Relaxed structures: OsW on amorphous SiO2

The learned potential PET-MAD made the oxide and the electrode by melting and quenching. DFT then relaxed the atoms toward forces of 0.1 eV/Å.

A periodic stack of oxide and electrode (O68Os41Si34W40), relaxed in r2SCAN:
183
Lattice="10.5 0 0 0 10.5 0 0 0 25.1985" pbc="T T T"
Si 3.357 6.326 0.105
Si 6.079 5.33 0.251
O 8.664 3.177 0.373
O 2.534 5.024 0.647
O 2.682 7.691 0.568
O 4.845 6.24 0.705
Si 10.321 7.431 0.733
O 8.704 7.652 0.773
O 4.96 10.038 0.795
Si 3.656 0.541 0.916
O 7.553 10.335 0.877
O 0.141 5.86 0.971
O 0.591 3.253 1.32
O 7.217 5.534 1.371
O 2.371 10.194 1.383
Si 1.191 4.767 1.537
Si 9.549 2.839 1.677
O 0.602 8.339 1.837
Si 2.198 8.645 1.765
Si 7.856 6.9 1.935
O 3.819 1.743 1.984
O 9.345 1.278 2.161
Si 7.858 0.571 2.294
O 6.921 1.87 2.508
O 6.683 7.779 2.618
O 9 3.893 2.773
O 9.009 6.68 3.023
O 3.191 8.323 2.978
O 1.414 4.904 3.147
O 5.168 3.69 3.256
Si 4.029 2.467 3.431
O 7.508 10.057 3.537
Si 6.321 2.628 3.807
Si 6.751 8.66 3.98
O 2.62 2.82 4.112
O 5.118 1.634 4.388
Si 9.021 3.894 4.384
Si 1.469 3.923 4.471
Si 3.583 8.39 4.547
Si 9.221 6.927 4.6
O 5.224 8.708 4.591
O 7.571 3.146 4.745
O 10.478 3.236 4.713
O 0.205 7.557 4.733
O 7.887 7.897 4.983
O 8.931 5.365 5.1
O 2.944 7.042 5.245
O 2.397 9.305 5.282
O 1.803 4.712 5.82
Si 1.538 7.893 5.768
Os 7.323 4.602 7.189
Os 7.878 8.083 7.352
W 1.558 5.454 7.565
Os 0.123 7.618 7.681
W 6.096 6.473 8.342
W 8.59 2.612 8.415
W 9.183 5.558 8.446
W 8.89 10.367 8.369
Os 6.16 9.628 8.456
Os 4.788 1.226 8.879
W 3.454 3.665 8.947
Os 3.443 6.674 8.86
Os 0.736 9.687 8.909
Os 2.236 1.253 8.967
Os 6.133 3.384 8.963
W 3.522 9.212 9.036
W 0.577 3.668 9.12
W 8.294 8.021 9.811
W 7.354 0.674 10.161
Os 10.284 1.463 10.228
W 0.782 7.456 10.249
Os 5.587 7.992 10.324
Os 2.057 5.192 10.549
Os 4.804 5.191 10.481
Os 7.278 5.819 10.64
W 8.11 3.22 10.851
Os 9.827 5.409 10.864
W 2.196 10.229 11.138
W 4.885 10.404 11.074
Os 4.703 2.617 11.176
Os 2.18 2.438 11.27
W 9.846 9.761 11.279
W 3.242 7.429 11.451
Os 10.416 3.296 12.153
Os 7.248 9.392 12.227
W 9.123 7.406 12.361
Os 6.258 4.209 12.554
Os 3.611 4.834 12.692
W 5.853 6.954 12.693
Os 1.127 8.339 12.767
W 8.766 1.269 12.89
Os 6.218 1.445 12.889
W 1.06 5.602 13.037
Os 3.432 1.081 13.196
W 0.85 0.832 13.295
W 8.506 5.097 13.294
Os 4.868 9.389 13.502
Os 1.961 3.206 14.013
W 3.218 6.867 14.181
W 9.552 9.44 14.186
W 4.578 3.195 14.442
W 9.946 3.363 14.714
Os 7.614 7.625 14.684
W 2.463 9.341 14.679
Os 7.022 10.213 14.837
W 7.318 2.807 14.927
W 6.048 5.496 14.879
W 10.345 7.067 14.918
W 4.711 0.719 15.568
W 5.065 8.036 15.647
Os 9.498 1.084 15.75
Os 1.629 5.165 15.775
W 1.818 1.075 15.885
W 8.49 5.281 16.106
Os 0.321 9.39 16.465
Os 3.399 3.081 16.609
W 4.036 5.569 16.609
Os 0.748 3.107 16.898
W 1.965 7.451 16.899
W 8.269 9.281 16.855
Os 7.097 1.356 16.986
Os 6.012 3.855 17.011
Os 3.175 9.688 17.1
W 6.795 6.804 17.387
Os 9.722 7.124 17.382
W 8.848 3.115 17.533
Os 5.813 9.559 17.497
Os 4.819 1.546 17.936
Os 4.269 7.491 18.18
W 0.424 5.24 18.392
Os 8.548 5.211 18.746
O 5.955 6.773 19.406
O 6.746 0.806 19.517
O 8.99 1.986 19.847
Si 6.179 9.71 19.811
O 1.492 1.966 19.893
O 4.17 2.474 20.253
O 1.2 5.602 20.326
Si 10.475 2.043 20.512
Si 7.53 1.718 20.567
O 6.726 3.113 20.684
Si 2.74 2.118 20.943
Si 5.864 6.274 20.936
O 7.357 9.042 20.896
O 4.894 4.962 20.99
Si 5.204 3.398 21.157
O 5.311 10.136 21.243
O 10.384 3.475 21.323
O 2.695 7.503 21.414
O 10.473 0.772 21.489
O 7.332 5.778 21.495
Si 1.253 6.845 21.517
Si 1.135 4.436 21.595
O 2.41 3.497 21.778
O 0.139 7.964 21.765
O 2.888 0.889 21.942
O 5.214 7.402 21.932
O 7.536 0.904 21.979
Si 6.707 9.96 22.114
Si 3.776 7.695 22.622
O 4.95 2.934 22.695
O 1.086 5.652 22.655
Si 7.927 5.866 23.02
Si 10.289 0.577 23.07
O 8.508 7.346 23.137
Si 9.808 8.251 23.159
O 7.363 3.112 23.348
O 3.484 9.166 23.263
O 9.32 9.793 23.272
Si 2.766 0.129 23.357
O 9.107 4.789 23.436
O 9.816 2.022 23.641
O 1.183 0.064 23.694
O 3.512 6.507 23.696
O 6.5 9.565 23.686
Si 5.918 2.82 23.982
Si 8.821 3.264 23.981
O 6.666 5.802 24.017
O 0.242 7.865 24.419
O 3.375 1.013 24.576
O 6.008 1.389 24.637
Si 6.273 10.385 25.086
O 5.555 3.825 25.192

A periodic stack of oxide and electrode (O68Os41Si34W40), relaxed in r2SCAN:
183
Lattice="10.5 0 0 0 10.5 0 0 0 26.9945" pbc="T T T"
O 2.61 7.696 0.048
O 7.235 7.91 0.192
O 5.853 5.556 0.368
Si 3.785 8.671 0.6
Si 5.632 4.047 0.924
O 9.792 4.101 0.979
O 7.117 3.44 1.115
Si 0.654 4.984 1.083
Si 6.29 6.955 1.084
O 7.504 10.444 1.053
O 4.919 7.777 1.328
O 1.998 4.118 1.385
O 3.312 9.772 1.663
Si 8.572 3.451 1.837
O 8.991 1.919 2.095
O 3.139 1.874 2.159
O 4.604 4.088 2.19
O 0.429 6.07 2.251
Si 8.324 0.467 2.353
Si 3.096 3.469 2.393
O 7.157 6.573 2.4
O 9.466 9.852 2.586
Si 2.934 0.387 2.762
O 1.383 0.186 3.108
O 8.345 4.298 3.203
O 7.364 0.65 3.635
Si 7.839 5.775 3.643
Si 0.194 9.746 3.643
Si 0.252 6.673 3.737
O 0.679 8.219 3.72
O 2.654 3.814 3.908
O 3.865 0.232 4.075
O 9.181 6.53 4.178
O 5.14 7.912 4.454
O 6.643 5.642 4.739
O 1.325 5.954 4.715
Si 2.522 4.936 5.061
O 10.176 10.245 5.059
Si 7.171 0.645 5.246
Si 5.344 6.462 5.247
O 3.977 5.622 5.285
O 5.743 1.402 5.545
Si 4.25 0.737 5.569
O 0.477 2.191 5.746
O 6.955 9.569 5.654
Si 5.592 8.73 5.819
O 8.425 1.275 6.043
O 3.093 1.707 6.1
Si 10.034 0.913 6.179
O 2.079 4.173 6.436
O 4.48 9.802 6.42
O 5.724 7.299 6.647
Si 1.779 2.509 6.745
O 0.211 0.437 7.551
Os 1.33 5.108 8.365
Os 5.229 2.643 8.767
Os 7.402 3.924 8.847
Os 0.955 2.268 8.98
W 5.144 9.859 8.995
W 7.189 6.644 9.237
Os 3.329 1.114 9.285
W 3.271 6.204 9.374
W 0.758 7.487 9.415
Os 9.038 2.021 9.514
Os 8.516 9.589 9.515
W 0.451 10.222 9.599
W 9.651 4.818 9.688
Os 6.687 0.928 10.007
W 2.751 3.683 10.144
W 5.413 4.742 10.162
Os 5.109 7.704 10.243
Os 9.183 7.232 10.642
Os 2.571 8.055 11.114
Os 4.876 2.37 11.312
Os 1.157 5.522 11.282
W 2.104 1.203 11.411
W 7.646 3.351 11.366
Os 0.135 3.11 11.493
Os 7.022 9.06 11.503
W 4.464 10.123 11.462
W 9.025 0.484 11.6
Os 3.876 5.851 11.938
W 6.76 6.423 11.871
Os 0.526 9.347 12.017
Os 9.152 5.317 12.431
W 6.557 0.851 12.8
W 2.688 3.745 12.798
W 5.699 3.955 13.201
Os 4.626 7.956 13.208
W 9.077 8.162 13.197
Os 8.977 2.453 13.402
W 1.595 6.995 13.364
W 2.629 9.717 13.46
W 0.812 1.252 13.692
Os 3.894 1.628 13.775
Os 0.413 4.159 14.049
Os 6.822 8.981 14.156
Os 7.001 6.216 14.306
Os 8.84 0.169 14.509
Os 3.908 5.733 14.585
Os 6.448 2.11 14.954
W 9.655 6.329 14.966
Os 8.202 4.041 15.112
Os 0.474 8.823 15.096
W 4.81 10.15 15.116
W 2.424 3.202 15.385
Os 3.082 8.225 15.612
Os 2.141 0.476 15.859
Os 10.281 2.072 15.871
W 1.712 6.01 16.004
W 5.523 7.449 16.023
W 5.829 4.466 16.075
Os 8.392 8.335 16.098
W 7.021 0.11 16.484
W 4.55 1.889 16.78
W 10.213 4.436 16.838
Os 7.842 5.937 17.046
W 9.804 10.341 17.128
W 3.597 4.646 17.34
W 7.807 2.595 17.374
W 0.01 7.286 17.639
Os 4.633 9.421 17.624
Os 1.861 2.459 17.781
Os 1.521 9.252 17.836
Os 2.924 7.142 18.164
W 7.074 8.597 18.262
Os 5.529 6.556 18.406
Os 9.982 2.537 18.68
W 6.108 4.035 18.665
W 1.426 4.846 18.724
W 5.837 0.943 18.759
Os 8.317 0.432 19.006
W 8.797 4.875 18.985
W 3.829 2.907 19.309
O 9.612 6.73 19.648
W 3.755 5.603 19.925
Si 1.095 9.403 20.18
O 10.109 10.031 20.875
O 1.081 2.507 20.969
O 2.169 10.46 20.989
O 0.711 5.274 21.093
Si 10.42 6.767 21.05
O 0.988 7.965 21.129
Si 1.81 1.277 21.819
Si 0.444 3.792 21.761
O 9.372 3.519 21.874
O 9.308 6.708 22.225
O 6.818 3.096 22.262
O 8.572 0.951 22.354
O 4.066 7.228 22.364
Si 9.888 10.497 22.421
O 3.048 2.094 22.522
Si 8.318 2.503 22.584
O 6.859 7.767 22.683
O 0.68 0.863 22.921
O 3.612 4.743 22.944
O 1.177 3.817 23.216
Si 8.06 6.8 23.244
Si 5.347 7.883 23.239
Si 2.737 3.433 23.422
O 7.351 5.393 23.52
O 9.674 9.378 23.545
Si 6.918 3.878 23.728
Si 3.727 6.206 23.66
O 5.016 9.381 23.732
O 8.216 2.961 24.176
O 5.066 6.76 24.441
O 5.613 3.731 24.614
O 2.487 6.365 24.661
O 8.647 7.329 24.654
O 3.119 3.109 24.949
Si 9.686 8.546 24.93
O 4.91 1.189 24.993
Si 5.241 10.127 25.161
O 0.661 8.02 25.274
Si 4.63 2.711 25.394
O 6.782 9.959 25.573
Si 1.673 6.966 25.946
O 9.183 9.386 26.217
O 4.324 9.457 26.29
O 0.884 5.76 26.672
Si 7.675 9.42 26.807
O 4.846 3.03 26.936

A periodic stack of oxide and electrode (O68Os41Si34W40), relaxed in r2SCAN:
183
Lattice="10.5 0 0 0 10.5 0 0 0 27.7637" pbc="T T T"
O 4.345 1.914 0.05
O 7.473 8.974 0.56
Si 8.897 8.195 0.791
O 2.268 0.794 1.113
Si 6.009 9.411 1.091
Si 4.95 1.83 1.543
O 9.79 9.318 1.489
O 5.805 0.459 1.673
O 9.067 6.859 1.738
O 5.55 3.281 2.067
O 5.779 8.282 2.196
O 0.173 1.014 2.354
O 1.18 6.622 2.373
O 3.284 4.905 2.487
Si 1.789 1.282 2.621
O 3.643 2.124 2.629
Si 9.725 10.308 2.731
Si 10.136 6.25 2.818
Si 4.217 3.681 2.989
O 10.08 4.631 2.968
O 8.252 0.377 3.189
Si 2.533 6.204 3.177
O 3.627 7.384 3.31
O 1.389 2.73 3.371
Si 5.14 7.889 3.586
O 2.304 0.121 3.675
Si 0.006 3.399 3.947
O 10.285 9.518 4.027
O 9.125 2.589 4.246
O 9.773 6.82 4.292
O 6.047 6.778 4.354
Si 8.166 1.306 4.54
O 4.526 3.939 4.53
O 5.243 9.228 4.494
O 2.008 5.904 4.668
O 6.608 1.656 4.906
Si 2.599 0.116 5.271
O 3.749 1.288 5.374
O 0.516 3.874 5.436
Si 10.181 9.943 5.58
O 8.915 0.466 5.743
Si 5.297 1.496 5.906
Si 9.577 7.003 5.879
O 1.094 0.209 5.963
Si 1.468 5.081 5.951
Si 6.382 6.651 5.951
Si 4.467 4.217 6.142
O 3.295 9.346 6.066
Si 4.935 9.252 6.097
O 8.001 6.611 6.171
O 9.876 8.539 6.337
O 5.543 5.375 6.469
O 2.919 4.571 6.561
O 0.295 6.111 6.641
O 5.58 0.111 6.719
O 5.65 7.927 6.704
O 5.112 2.854 6.774
Os 0.399 2.257 8.025
W 0.054 6.109 9.085
Os 9.076 3.64 9.327
Os 1.501 4.008 9.328
Os 7.994 6.062 9.288
Os 9.629 0.673 9.498
Os 0.591 8.583 9.52
W 2.11 1.31 9.56
W 5.435 6.968 9.624
W 8.311 8.923 9.592
W 4.668 1.452 9.702
Os 6.426 3.985 9.725
W 2.804 6.514 9.934
W 3.233 9.179 9.851
Os 3.853 3.915 10.042
Os 5.769 9.658 10.199
W 7.337 1.673 10.341
W 9.958 2.442 11.385
Os 0.342 4.87 11.409
W 9.8 7.346 11.419
Os 7.15 7.508 11.409
W 8.098 4.848 11.537
W 0.77 10.425 11.463
W 5.275 5.445 11.711
Os 2.211 2.723 11.823
W 3.512 0.204 11.89
W 8.48 10.148 11.886
Os 5.168 2.604 11.98
W 1.812 8.069 12.049
W 4.616 8.058 12.159
Os 2.703 5.54 12.295
Os 6.081 0.208 12.627
Os 7.78 2.25 12.873
W 10.458 1.227 13.649
Os 9.506 4.126 13.717
Os 6.618 4.382 13.746
Os 8.339 6.475 13.656
W 9.815 8.833 13.694
Os 0.548 6.329 13.761
Os 6.993 8.626 13.824
W 4.085 4.159 13.976
W 1.447 3.722 14.081
Os 1.806 9.692 14.076
W 3.114 1.501 14.186
Os 3.154 7.259 14.275
W 4.514 9.626 14.516
Os 5.641 2 14.633
W 7.809 0.278 14.829
W 5.646 6.743 14.83
W 9.161 2.495 15.552
W 0.978 7.843 15.897
Os 10.336 10.295 15.929
W 8.057 5.068 15.982
W 2.739 5.399 15.978
W 8.677 7.815 16.103
Os 0.195 4.787 16.179
Os 1.006 2.137 16.319
W 5.506 4.338 16.33
Os 6.379 8.928 16.384
W 3.444 2.757 16.502
W 2.414 10.338 16.531
W 4.967 0.58 16.775
W 6.987 2.3 16.948
W 3.789 7.784 16.949
W 8.349 0.183 17.61
W 6.145 6.672 17.652
Os 9.393 3.233 17.97
Os 9.178 6.157 18.025
Os 1.408 6.459 17.997
Os 3.926 5.216 18.213
Os 10.251 8.649 18.173
W 1.421 3.766 18.31
Os 0.433 0.734 18.405
Os 7.055 4.506 18.466
Os 7.629 8.438 18.576
Os 2.369 9.018 18.594
Os 4.999 9.46 18.65
W 2.949 1.264 18.81
Os 5.217 2.699 18.752
Os 6.558 0.724 19.313
Os 3.195 3.417 19.993
Si 10.31 9.26 20.457
O 10.414 0.471 20.724
O 7.225 0.365 21.075
O 1.244 8.887 21.24
O 6.533 8.232 21.322
O 9.072 8.935 21.539
O 2.276 6.528 21.686
O 4.854 6.054 21.782
Si 7.555 9.468 21.788
O 3.895 8.529 21.856
O 0.622 2.665 21.984
Si 5.246 7.627 22.091
Si 2.322 8.109 22.097
Si 0.086 1.139 22.179
O 2.853 4.074 22.18
Si 3.41 5.624 22.397
Si 1.441 3.634 22.974
O 9.288 1.018 23.206
O 1.011 0.286 23.275
O 0.612 4.957 23.424
O 7.244 9.683 23.37
O 5.609 7.665 23.676
O 2.045 8.14 23.71
O 3.446 5.936 23.994
Si 10.243 0.263 24.346
O 1.826 2.851 24.328
Si 6.436 8.816 24.45
Si 2.648 7.112 24.817
Si 0.253 5.466 24.947
O 9.536 6.537 24.868
O 9.832 9.303 24.906
O 5.369 9.727 25.26
O 7.516 8.13 25.433
Si 9.118 7.97 25.54
O 10.491 1.332 25.556
O 1.482 6.307 25.597
Si 0.906 2.678 25.665
O 0.05 4.075 25.802
O 3.497 7.958 25.894
Si 4.182 9.368 26.302
O 3.078 0.061 26.42
O 1.927 2.456 26.886
O 9.491 7.848 27.105
Si 2.87 1.285 27.471
O 4.872 9.21 27.745
